Relaxed structures from a DFT study of a Si dangling bond (backed by one Ge, one O and one Si) near the interface of SiO2 on Si0.5Ge0.5(001) strained to Si

They can include metastable forms and reference structures, such as a clean host or a free molecule. Learned potentials proposed many of the starting structures, and made any amorphous part.

A reaction's end (Ge44H7O69Si89, charge +1), relaxed in r2SCAN:
209
Lattice="10.8886 0 0 0 10.8886 0 0.5626 0.159 30.5215" pbc="T T T"
O 2.853 8.187 0.119
O 8.348 2.69 0.244
Si 4.672 3.887 0.473
Si 1.646 7.16 0.56
Si 3.933 9.352 0.595
Si 1.347 1.306 0.712
Si 7.299 1.52 0.746
Si 7.501 7.368 0.738
Si 9.145 9.123 0.737
Si 9.42 3.803 0.835
H 3.286 4.496 1.053
Ge 5.616 8.258 1.914
Si 8.302 5.522 1.992
Ge 0.12 8.267 1.987
Si 2.807 10.898 1.991
Si 2.598 5.585 2.075
Si 8.283 10.82 2.116
Ge 0.067 2.643 2.173
Ge 5.779 2.733 2.15
Ge 4.238 6.809 3.335
Ge 4.174 1.383 3.395
Ge 9.692 6.81 3.44
Si 1.489 9.583 3.436
Si 1.441 4.074 3.47
Si 7.031 4.206 3.5
Si 6.862 9.57 3.482
Ge 9.6 1.276 3.571
Si 2.866 2.784 4.821
Si 2.857 8.201 4.763
Si 8.286 8.214 4.802
Si 8.309 2.78 4.875
Ge 0.118 5.431 4.91
Ge 5.548 5.446 4.866
Ge 0.134 10.825 4.94
Ge 5.522 10.908 4.889
Ge 1.529 1.394 6.249
Ge 1.558 6.838 6.238
Ge 6.966 6.847 6.245
Si 4.146 9.524 6.241
Ge 6.949 1.41 6.265
Si 4.177 4.099 6.262
Si 9.634 4.073 6.3
Si 9.599 9.499 6.282
Si 8.277 5.423 7.649
Si 2.825 10.866 7.646
Ge 0.145 2.754 7.694
Ge 5.569 2.784 7.677
Si 2.856 5.44 7.664
Ge 5.564 8.227 7.656
Ge 11.02 8.187 7.662
Si 8.279 10.88 7.657
Ge 4.167 1.368 9.034
Ge 9.62 1.357 9.087
Si 1.536 4.096 9.074
Si 6.964 4.108 9.083
Ge 4.194 6.821 9.081
Ge 9.638 6.777 9.051
Si 1.496 9.543 9.066
Si 6.94 9.564 9.069
Si 8.288 8.182 10.41
Si 2.875 2.756 10.463
Si 8.291 2.766 10.488
Ge 5.587 5.43 10.496
Ge 11.022 5.394 10.473
Si 2.842 8.221 10.467
Ge 5.542 10.904 10.464
Ge 11.012 10.854 10.498
Si 9.584 9.489 11.834
Ge 1.551 1.369 11.871
Ge 6.902 1.415 11.891
Si 4.209 4.079 11.886
Si 9.652 4.074 11.899
Ge 1.531 6.79 11.86
Ge 6.998 6.826 11.884
Si 4.16 9.581 11.87
Ge 10.948 8.123 13.222
Ge 5.576 8.255 13.213
Si 8.206 10.814 13.186
Ge 11.057 2.735 13.28
Si 2.898 5.422 13.269
Si 8.332 5.424 13.299
Si 2.856 10.897 13.335
Ge 5.551 2.802 13.39
Ge 9.591 1.252 14.515
Ge 4.263 6.855 14.634
Si 1.45 9.448 14.562
Si 1.581 4.083 14.666
Si 6.906 9.547 14.684
Ge 4.164 1.399 14.837
Si 7.013 4.153 14.755
Ge 9.636 6.783 14.772
Si 10.929 10.725 15.869
Si 8.365 2.663 15.979
Si 2.796 8.172 15.971
Ge 11.119 5.388 16.105
Ge 5.811 5.715 16.127
Si 8.265 8.244 16.086
Si 3.017 3 16.227
Ge 5.607 10.888 16.192
O 1.082 0.9 16.555
Si 10.074 3.608 17.258
Si 7.308 1.164 17.433
Si 4.229 4.603 17.364
Si 1.828 6.583 17.397
Si 3.968 9.599 17.371
Si 9.439 9.756 17.384
Si 0.802 2 17.715
O 2.295 2.655 17.716
Ge 6.949 7.181 17.772
O 3.066 5.637 17.911
O 8.407 10.929 17.922
H 3.053 10.549 18.063
O 5.011 3.969 18.642
H 9.653 3.991 18.616
O 6.801 2.001 18.738
O 1.118 7.217 18.716
O 9.996 8.961 18.708
Si 5.341 8.543 18.888
O 11.218 1.18 19.027
Si 6.32 3.401 19.393
O 7.547 4.471 19.413
Si 10.643 7.664 19.449
O 9.606 6.405 19.455
Si 8.023 6.021 19.642
O 5.942 9.836 19.726
O 4.773 7.505 20.034
Si 10.937 1.213 20.615
O 5.854 3.111 20.896
O 11.054 8.117 20.946
O 9.348 1.149 20.98
O 0.681 2.587 21.152
O 7.758 6.325 21.228
Si 5.656 10.387 21.229
O 0.728 10.76 21.235
O 4.674 0.775 21.297
O 3.268 2.947 21.534
Si 4.58 7.646 21.642
Si 4.731 2.329 21.75
O 7.063 10.854 21.844
O 1.596 4.952 21.882
Si 10.967 9.426 21.891
O 3.053 7.25 21.991
Si 8.615 0.233 22.111
Si 1.784 3.333 22.056
O 4.951 9.175 22.053
O 9.391 9.703 22.171
O 5.531 6.64 22.469
Si 7.034 6.09 22.663
Si 2.341 6.051 22.805
O 7.031 4.53 23.128
O 5.238 2.51 23.282
O 0.847 9.151 23.279
O 8.741 0.971 23.537
O 1.497 2.827 23.564
O 3.481 5.209 23.595
O 1.367 6.665 23.934
O 7.721 6.951 23.854
Si 6.242 3.488 24.096
H 1.971 3.228 24.298
Si 0.7 8.044 24.44
O 10.045 7.745 24.716
Si 8.126 1.205 24.999
O 7.23 2.554 24.974
O 5.378 4.374 25.148
Si 3.955 5.123 25.122
Si 8.622 7.196 25.168
O 7.253 10.791 25.462
O 2.8 4.23 25.841
O 4.083 6.592 25.775
O 1.374 8.579 25.794
O 9.384 1.441 25.991
O 8.788 5.783 25.969
O 7.999 8.317 26.168
O 5.488 8.83 26.228
H 2.85 10.574 26.323
Si 6.951 9.521 26.428
O 0.83 2.673 26.661
Si 4.577 7.656 26.888
Si 2.175 9.416 26.916
Si 10.215 2.229 27.115
Si 2.107 3.544 27.121
Si 9.044 5.18 27.443
O 9.421 3.603 27.474
O 3.288 8.387 27.545
O 3.21 2.575 27.81
O 5.394 4.096 27.847
O 5.424 6.791 27.991
O 7.023 10.08 27.962
O 5.502 1.354 28.051
O 10.27 6.02 28.131
O 1.142 9.946 28.052
O 1.707 4.711 28.162
O 7.675 5.37 28.292
O 10.387 1.187 28.352
Si 4.709 2.719 28.372
Si 6.088 5.415 28.51
Si 6.222 0.192 28.944
Si 0.626 5.519 29.043
Si 11.086 10.789 29.053
O 9.981 9.787 29.706
O 1.43 6.729 29.768
H 7.758 7.275 29.834
O 5.11 10.239 29.782
O 7.234 0.948 29.954
O 4.699 2.89 30
O 10.9 4.507 30.132
O 5.809 5.292 30.133
O 1.054 0.413 30.323
H 2.531 2.438 30.327

A reaction's end (Ge44H7O69Si89, charge +1), relaxed in r2SCAN:
209
Lattice="10.8886 0 0 0 10.8886 0 0.5626 0.159 30.5215" pbc="T T T"
O 2.872 8.139 0.142
O 8.409 2.644 0.25
Si 1.634 0.914 0.399
Si 4.326 4.159 0.642
Si 1.685 7.077 0.585
Si 7.281 1.533 0.727
Si 7.503 7.314 0.728
Si 9.122 9.074 0.709
Si 3.973 9.258 0.665
H 1.202 2.341 0.845
Si 9.44 3.798 0.791
Si 2.811 5.436 1.905
Ge 0.123 8.217 1.945
Ge 5.697 2.781 1.993
Si 8.309 5.483 1.985
Ge 5.659 8.181 1.957
Si 2.834 10.768 2.09
Si 8.266 10.793 2.073
Ge 0.061 2.809 2.313
Ge 4.242 6.754 3.342
Ge 4.236 1.373 3.354
Si 7.019 4.119 3.433
Ge 9.716 6.774 3.418
Ge 9.685 1.166 3.501
Si 1.618 4.139 3.471
Si 1.472 9.475 3.47
Si 6.9 9.534 3.487
Si 2.929 2.738 4.819
Si 8.376 2.752 4.796
Ge 5.594 5.399 4.838
Si 2.901 8.144 4.774
Si 8.323 8.174 4.799
Ge 0.166 5.41 4.885
Ge 5.547 10.878 4.866
Ge 0.176 10.771 4.961
Ge 1.57 1.368 6.24
Ge 7.013 1.365 6.215
Ge 1.602 6.798 6.25
Ge 6.997 6.804 6.229
Si 4.174 9.498 6.232
Si 9.677 4.041 6.258
Si 4.237 4.061 6.256
Si 9.627 9.454 6.29
Si 8.321 5.391 7.627
Ge 5.596 8.194 7.639
Si 2.865 10.84 7.642
Si 8.313 10.846 7.65
Ge 0.176 2.726 7.675
Ge 5.642 2.75 7.652
Si 2.901 5.394 7.662
Ge 0.174 8.154 7.664
Ge 4.22 1.342 9.015
Ge 9.673 6.746 9.042
Ge 9.652 1.332 9.075
Si 1.568 4.063 9.066
Si 7.012 4.082 9.072
Ge 4.227 6.795 9.073
Si 1.535 9.52 9.064
Si 6.966 9.533 9.059
Si 2.918 2.73 10.448
Si 8.32 8.156 10.399
Si 8.329 2.742 10.485
Ge 5.626 5.407 10.483
Ge 11.058 5.368 10.468
Si 2.877 8.197 10.465
Ge 11.046 10.834 10.49
Ge 5.575 10.876 10.459
Si 9.614 9.47 11.824
Ge 1.588 1.35 11.863
Ge 6.932 1.395 11.885
Si 4.241 4.062 11.876
Si 9.685 4.055 11.898
Ge 1.559 6.772 11.858
Ge 7.028 6.807 11.879
Si 4.191 9.561 11.869
Ge 10.975 8.109 13.219
Ge 5.607 8.237 13.213
Si 8.236 10.795 13.18
Ge 11.095 2.72 13.276
Si 2.93 5.405 13.264
Si 8.363 5.409 13.297
Si 2.886 10.88 13.334
Ge 5.581 2.788 13.384
Ge 9.621 1.24 14.506
Ge 4.287 6.842 14.635
Si 1.475 9.437 14.562
Si 1.612 4.073 14.667
Si 6.933 9.535 14.684
Ge 4.191 1.391 14.834
Si 7.037 4.146 14.754
Ge 9.659 6.775 14.774
Si 10.953 10.718 15.867
Si 8.394 2.653 15.969
Si 2.817 8.16 15.973
Ge 11.147 5.383 16.104
Ge 5.836 5.71 16.134
Si 8.284 8.234 16.093
Si 3.042 2.991 16.232
Ge 5.635 10.884 16.189
O 1.098 0.895 16.559
Si 10.095 3.606 17.253
Si 7.335 1.166 17.433
Si 4.253 4.599 17.371
Si 1.846 6.578 17.411
Si 3.986 9.6 17.36
Si 9.46 9.752 17.381
Si 0.821 1.996 17.719
O 2.316 2.646 17.718
Ge 6.962 7.188 17.791
O 3.087 5.631 17.919
O 8.431 10.926 17.921
H 3.066 10.556 18.037
O 5.042 3.974 18.648
H 9.657 4 18.603
O 6.84 2.016 18.734
O 1.132 7.205 18.732
O 10.021 8.961 18.704
Si 5.347 8.565 18.897
O 11.228 1.181 19.032
Si 6.353 3.41 19.401
O 7.573 4.487 19.441
O 9.618 6.422 19.495
Si 10.662 7.674 19.466
Si 8.035 6.039 19.675
O 5.933 9.873 19.725
O 4.773 7.539 20.05
Si 10.936 1.252 20.62
O 5.88 3.115 20.901
O 9.344 1.202 20.982
O 11.071 8.158 20.955
O 0.68 2.642 21.118
Si 5.637 10.439 21.222
O 4.641 0.819 21.286
O 7.75 6.354 21.257
O 0.714 10.806 21.27
O 3.268 3.026 21.469
Si 4.711 2.376 21.73
Si 4.568 7.699 21.655
O 7.04 10.928 21.831
O 1.581 5.007 21.895
Si 10.941 9.465 21.901
Si 1.786 3.384 22.024
O 3.039 7.306 22.002
Si 8.598 0.278 22.099
O 4.935 9.231 22.054
O 9.355 9.736 22.13
O 5.525 6.71 22.495
Si 7.018 6.137 22.693
Si 2.325 6.107 22.819
O 6.983 4.576 23.147
O 5.172 2.57 23.276
O 0.772 9.194 23.314
O 8.732 0.99 23.54
O 1.529 2.832 23.519
O 3.475 5.273 23.6
O 1.35 6.723 23.949
O 7.711 6.98 23.894
Si 6.186 3.529 24.102
H 2.001 3.223 24.261
Si 0.662 8.085 24.477
O 10.022 7.755 24.799
O 7.179 2.576 24.947
Si 8.057 1.219 24.979
Si 3.903 5.131 25.138
O 5.336 4.399 25.178
Si 8.577 7.241 25.232
O 7.15 10.81 25.387
O 2.735 4.185 25.766
O 1.344 8.644 25.82
O 3.982 6.573 25.852
O 9.268 1.438 26.03
O 8.711 5.844 26.064
O 7.943 8.395 26.192
O 5.415 8.816 26.18
Si 6.844 9.571 26.392
H 2.816 10.636 26.373
O 0.715 2.692 26.618
Si 4.52 7.669 26.913
Si 2.146 9.467 26.951
Si 10.12 2.243 27.125
Si 1.985 3.583 27.056
O 9.347 3.623 27.509
Si 8.937 5.197 27.525
O 3.254 8.437 27.577
O 3.04 2.647 27.841
O 6.838 10.218 27.89
O 5.221 4.159 27.962
O 1.57 4.83 27.991
O 5.389 6.848 28.023
O 1.129 9.994 28.112
O 10.122 6.039 28.287
O 10.329 1.194 28.358
O 5.291 1.486 28.368
O 7.557 5.327 28.352
Si 4.462 2.856 28.568
Si 5.975 5.454 28.604
Si 6.133 0.252 29.008
Si 0.578 5.534 29.041
Si 10.975 10.774 29.063
H 3.007 1.169 29.707
O 9.883 9.725 29.654
O 1.42 6.7 29.787
H 7.736 7.238 29.829
O 7.279 0.927 29.928
O 5.136 10.21 29.89
O 4.202 3.213 30.145
O 10.991 4.412 30.109
O 5.708 5.388 30.214
O 0.807 0.382 30.446

A reaction's end (Ge44H7O69Si89, charge +1), relaxed in r2SCAN:
209
Lattice="10.8886 0 0 0 10.8886 0 0.5626 0.159 30.5215" pbc="T T T"
O 2.869 8.156 0.134
O 8.391 2.667 0.26
Si 1.079 1.535 0.467
Si 4.359 4.117 0.61
Si 1.694 7.075 0.571
Si 3.984 9.268 0.611
Si 7.498 7.348 0.74
Si 9.135 9.101 0.733
Si 7.289 1.538 0.752
Si 9.417 3.815 0.857
H 2.475 0.97 0.999
Si 2.798 5.392 1.86
Ge 0.131 8.218 1.939
Ge 5.721 2.8 2.021
Si 8.29 5.515 2.006
Ge 5.636 8.198 1.965
Si 8.27 10.811 2.107
Ge 0.058 2.666 2.238
Si 2.99 10.768 2.154
Ge 4.199 6.749 3.312
Ge 4.287 1.417 3.422
Si 1.556 4.091 3.404
Ge 9.716 6.791 3.432
Si 1.433 9.557 3.427
Si 7.005 4.162 3.469
Si 6.887 9.545 3.493
Ge 9.594 1.233 3.574
Si 2.884 8.191 4.73
Si 2.89 2.768 4.814
Ge 5.552 5.433 4.846
Si 8.314 8.187 4.805
Si 8.315 2.77 4.854
Ge 0.175 5.395 4.856
Ge 5.569 10.881 4.915
Ge 0.137 10.818 4.961
Ge 1.553 1.386 6.244
Ge 1.568 6.829 6.212
Ge 6.976 6.824 6.231
Si 4.153 9.509 6.231
Ge 6.981 1.407 6.276
Si 4.197 4.088 6.257
Si 9.664 4.066 6.26
Si 9.608 9.478 6.292
Si 2.871 5.436 7.649
Si 8.303 5.408 7.626
Ge 5.577 8.209 7.645
Si 2.842 10.854 7.642
Ge 0.156 2.747 7.677
Ge 5.586 2.776 7.677
Ge 0.151 8.168 7.656
Si 8.299 10.869 7.666
Ge 4.183 1.357 9.03
Ge 9.651 6.763 9.042
Ge 9.642 1.35 9.085
Si 1.547 4.09 9.06
Si 6.99 4.1 9.072
Ge 4.207 6.809 9.075
Si 1.513 9.529 9.06
Si 6.948 9.551 9.063
Si 8.301 8.171 10.402
Si 2.888 2.751 10.452
Si 8.308 2.757 10.485
Ge 5.609 5.42 10.486
Ge 11.035 5.384 10.467
Si 2.858 8.211 10.464
Ge 11.032 10.844 10.493
Ge 5.554 10.893 10.462
Si 9.597 9.481 11.826
Ge 1.566 1.364 11.867
Ge 6.916 1.407 11.886
Si 4.224 4.072 11.877
Si 9.665 4.067 11.897
Ge 1.542 6.782 11.856
Ge 7.011 6.82 11.881
Si 4.172 9.573 11.87
Ge 10.959 8.117 13.219
Ge 5.589 8.248 13.212
Si 8.22 10.806 13.181
Ge 11.071 2.729 13.278
Si 2.913 5.415 13.263
Si 8.344 5.418 13.298
Si 2.869 10.892 13.333
Ge 5.563 2.796 13.384
Ge 9.603 1.246 14.51
Ge 4.272 6.849 14.633
Si 1.461 9.444 14.561
Si 1.595 4.079 14.663
Si 6.918 9.542 14.683
Ge 4.177 1.395 14.835
Si 7.023 4.15 14.753
Ge 9.646 6.78 14.772
Si 10.939 10.721 15.867
Si 8.377 2.658 15.974
Si 2.805 8.168 15.971
Ge 11.131 5.384 16.102
Ge 5.82 5.71 16.129
Si 8.273 8.239 16.088
Si 3.026 2.995 16.227
Ge 5.619 10.886 16.19
O 1.089 0.899 16.553
Si 10.084 3.604 17.255
Si 7.319 1.165 17.432
Si 4.238 4.6 17.368
Si 1.835 6.58 17.401
Si 3.977 9.599 17.368
Si 9.447 9.754 17.381
Si 0.811 1.996 17.716
O 2.304 2.651 17.715
Ge 6.954 7.182 17.779
O 3.074 5.634 17.914
O 8.416 10.927 17.921
H 3.059 10.552 18.052
O 5.023 3.97 18.646
H 9.658 3.993 18.61
O 6.816 2.006 18.736
O 1.122 7.21 18.72
O 10.003 8.958 18.705
Si 5.347 8.551 18.893
O 11.223 1.173 19.026
Si 6.334 3.404 19.396
O 7.558 4.477 19.422
O 9.609 6.408 19.47
Si 10.648 7.665 19.453
Si 8.026 6.027 19.658
O 5.948 9.848 19.727
O 4.779 7.519 20.044
Si 10.94 1.224 20.615
O 5.87 3.114 20.901
O 11.056 8.128 20.948
O 9.351 1.173 20.984
O 0.692 2.603 21.131
O 7.756 6.33 21.246
Si 5.654 10.411 21.224
O 4.663 0.793 21.284
O 0.72 10.772 21.251
O 3.276 2.977 21.513
Si 4.731 2.345 21.743
Si 4.58 7.671 21.651
O 7.054 10.895 21.842
O 1.602 4.971 21.876
Si 10.949 9.436 21.894
Si 1.79 3.351 22.039
O 3.053 7.275 21.998
Si 8.61 0.255 22.108
O 4.948 9.202 22.054
O 9.369 9.714 22.149
O 5.535 6.678 22.488
Si 7.031 6.111 22.684
Si 2.341 6.069 22.804
O 7.003 4.553 23.149
O 5.222 2.521 23.28
O 0.799 9.158 23.296
O 8.749 0.976 23.543
O 1.508 2.833 23.543
O 3.486 5.236 23.597
O 1.352 6.674 23.925
O 7.728 6.963 23.877
Si 6.217 3.499 24.106
H 1.968 3.243 24.282
Si 0.684 8.043 24.453
O 10.044 7.728 24.787
Si 8.1 1.209 24.992
O 7.22 2.566 24.966
Si 3.931 5.123 25.132
O 5.347 4.36 25.173
Si 8.599 7.211 25.213
O 7.202 10.801 25.421
O 2.748 4.232 25.808
O 4.058 6.58 25.81
O 1.395 8.585 25.786
O 9.329 1.424 26.026
O 8.724 5.806 26.034
O 7.975 8.361 26.183
O 5.455 8.828 26.206
Si 6.901 9.55 26.41
H 2.843 10.592 26.355
O 0.776 2.677 26.632
Si 4.567 7.656 26.904
Si 2.175 9.417 26.922
Si 10.176 2.232 27.124
Si 2.049 3.556 27.089
O 9.389 3.604 27.501
Si 8.985 5.181 27.5
O 3.283 8.397 27.565
O 3.144 2.595 27.795
O 5.307 4.139 27.929
O 6.933 10.165 27.924
O 5.434 6.826 28.01
O 1.636 4.731 28.114
O 1.118 9.928 28.052
O 10.202 6.025 28.202
O 5.399 1.449 28.267
O 10.391 1.192 28.366
O 7.625 5.336 28.361
Si 4.573 2.813 28.509
Si 6.036 5.439 28.591
Si 6.191 0.232 28.989
Si 11.043 10.754 29.037
Si 0.6 5.527 29.055
O 9.939 9.762 29.688
O 1.431 6.726 29.762
H 7.733 7.275 29.838
O 5.124 10.227 29.836
H 2.067 2.596 29.92
O 7.283 0.915 29.961
O 4.353 3.11 30.102
O 10.928 4.498 30.166
O 5.74 5.36 30.196
O 1.011 0.354 30.346

A reaction's end (Ge44H7O69Si89, charge +1), relaxed in r2SCAN:
209
Lattice="10.8886 0 0 0 10.8886 0 0.5626 0.159 30.5215" pbc="T T T"
O 8.224 2.743 0.138
O 2.847 8.178 0.132
Si 1.345 1.155 0.635
Si 4.419 4.148 0.611
Si 1.677 7.108 0.58
Si 3.921 9.337 0.606
Si 7.226 1.56 0.731
Si 7.52 7.377 0.742
Si 9.331 3.796 0.762
Si 9.162 9.142 0.758
Si 2.857 5.457 1.839
Ge 5.628 8.254 1.91
Ge 10.647 2.281 1.978
Si 8.302 5.514 1.997
Ge 0.144 8.248 1.975
Si 2.814 10.88 2.026
Ge 5.701 2.804 2.06
Si 8.254 10.853 2.107
H 0.996 3.256 2.535
Ge 4.237 6.803 3.322
Ge 4.215 1.397 3.374
Ge 9.711 6.804 3.422
Si 1.496 9.552 3.445
Si 7.014 4.169 3.472
Si 1.727 4.277 3.531
Si 6.866 9.561 3.481
Ge 9.528 1.198 3.708
Si 2.927 2.759 4.848
Ge 5.566 5.447 4.844
Si 2.883 8.185 4.761
Si 8.304 8.203 4.796
Si 8.281 2.796 4.905
Ge 0.141 5.422 4.879
Ge 5.528 10.903 4.885
Ge 0.168 10.781 4.977
Ge 1.581 6.826 6.238
Ge 6.979 6.838 6.236
Si 4.156 9.516 6.24
Ge 1.541 1.395 6.258
Ge 6.945 1.396 6.285
Si 4.223 4.101 6.277
Si 9.663 4.065 6.292
Si 9.61 9.471 6.301
Si 8.303 5.423 7.639
Si 2.842 10.86 7.648
Ge 0.156 2.746 7.702
Ge 5.585 2.776 7.703
Si 2.874 5.426 7.667
Ge 0.148 8.163 7.673
Ge 5.578 8.218 7.652
Si 8.29 10.866 7.663
Ge 4.175 1.358 9.046
Ge 9.631 1.345 9.091
Si 1.552 4.086 9.079
Si 6.994 4.104 9.084
Ge 4.209 6.813 9.081
Ge 9.652 6.763 9.063
Si 1.513 9.533 9.066
Si 6.949 9.551 9.073
Si 8.3 8.172 10.414
Si 2.885 2.747 10.472
Si 8.308 2.758 10.495
Ge 5.607 5.422 10.494
Ge 11.036 5.381 10.48
Si 2.857 8.213 10.469
Ge 11.026 10.843 10.499
Ge 5.554 10.892 10.469
Si 9.597 9.481 11.836
Ge 1.561 1.358 11.876
Ge 6.913 1.407 11.892
Si 4.225 4.072 11.886
Si 9.668 4.063 11.907
Ge 1.544 6.783 11.863
Ge 7.01 6.817 11.889
Si 4.172 9.571 11.875
Ge 10.96 8.115 13.224
Ge 5.587 8.244 13.217
Si 8.216 10.805 13.186
Ge 11.07 2.724 13.287
Si 2.913 5.414 13.27
Si 8.344 5.415 13.303
Si 2.868 10.887 13.339
Ge 5.561 2.793 13.393
Ge 9.599 1.243 14.515
Ge 4.273 6.846 14.64
Si 1.463 9.438 14.566
Si 1.597 4.074 14.667
Si 6.915 9.539 14.686
Ge 4.175 1.39 14.841
Si 7.023 4.146 14.758
Ge 9.646 6.777 14.774
Si 10.938 10.717 15.865
Si 8.375 2.655 15.978
Si 2.809 8.165 15.978
Ge 11.132 5.382 16.102
Ge 5.821 5.705 16.134
Si 8.271 8.236 16.087
Si 3.027 2.99 16.233
Ge 5.616 10.879 16.195
O 1.09 0.9 16.542
Si 10.083 3.604 17.254
Si 7.318 1.158 17.431
Si 4.24 4.593 17.373
Si 1.838 6.574 17.4
Si 3.979 9.593 17.381
Si 9.447 9.75 17.379
Si 0.806 1.993 17.707
O 2.301 2.644 17.719
Ge 6.954 7.178 17.778
O 3.075 5.628 17.916
O 8.416 10.922 17.919
H 3.059 10.548 18.061
H 9.661 3.989 18.611
O 6.814 1.997 18.734
O 5.022 3.962 18.652
O 1.123 7.204 18.715
O 10.002 8.95 18.698
Si 5.353 8.543 18.904
O 11.2 1.164 19.006
Si 6.336 3.395 19.396
O 7.559 4.468 19.414
Si 10.645 7.654 19.443
O 9.609 6.396 19.455
Si 8.027 6.018 19.649
O 5.961 9.837 19.736
O 4.791 7.508 20.056
Si 10.938 1.218 20.599
O 5.882 3.1 20.902
O 11.049 8.115 20.937
O 9.353 1.179 20.988
O 0.708 2.59 21.102
O 7.756 6.327 21.233
Si 5.667 10.398 21.234
O 0.719 10.761 21.218
O 4.671 0.776 21.29
O 3.29 2.951 21.513
Si 4.746 2.328 21.747
Si 4.593 7.659 21.664
O 1.638 4.955 21.813
Si 10.947 9.431 21.87
O 7.061 10.899 21.851
Si 1.802 3.339 22.014
O 3.062 7.272 22.007
Si 8.617 0.257 22.113
O 4.969 9.188 22.066
O 9.37 9.713 22.134
O 5.545 6.662 22.501
Si 7.049 6.105 22.68
Si 2.328 6.054 22.776
O 7.029 4.545 23.141
O 5.238 2.517 23.282
O 0.804 9.156 23.265
O 1.492 2.849 23.522
O 8.762 0.972 23.55
O 3.453 5.238 23.612
O 1.258 6.631 23.831
O 7.767 6.962 23.857
Si 6.233 3.501 24.102
H 1.968 3.235 24.263
Si 0.687 8.025 24.404
O 10.051 7.792 24.821
Si 8.111 1.209 24.999
O 7.231 2.567 24.968
O 5.361 4.379 25.15
Si 3.933 5.122 25.138
Si 8.613 7.224 25.208
O 7.209 10.801 25.42
O 1.521 8.507 25.68
O 2.782 4.201 25.827
O 4.051 6.574 25.823
O 9.337 1.428 26.035
O 8.762 5.813 26.015
O 7.946 8.346 26.179
O 5.433 8.841 26.189
H 2.817 10.594 26.345
Si 6.884 9.549 26.403
O 0.787 2.683 26.642
Si 4.553 7.67 26.903
Si 2.158 9.389 26.862
Si 10.187 2.236 27.132
Si 2.057 3.561 27.113
O 9.399 3.614 27.498
Si 8.994 5.189 27.486
O 3.268 8.41 27.567
O 3.128 2.616 27.873
O 5.294 4.177 27.912
O 0.962 9.841 27.866
O 6.911 10.16 27.917
O 5.433 6.858 28.012
O 1.634 4.765 28.1
O 5.418 1.476 28.233
O 10.194 6.037 28.214
O 7.624 5.357 28.325
O 10.405 1.2 28.376
Si 4.594 2.837 28.51
Si 6.04 5.467 28.576
Si 6.149 0.227 28.97
Si 11.092 10.737 28.966
Si 0.596 5.535 29.056
O 9.988 9.825 29.734
O 1.412 6.727 29.789
H 7.798 7.293 29.832
O 5.055 10.238 29.789
O 7.223 0.864 29.993
O 1.299 0.247 30.091
O 4.468 3.128 30.106
O 10.93 4.481 30.154
O 5.778 5.398 30.189
H 2.43 2.473 30.43
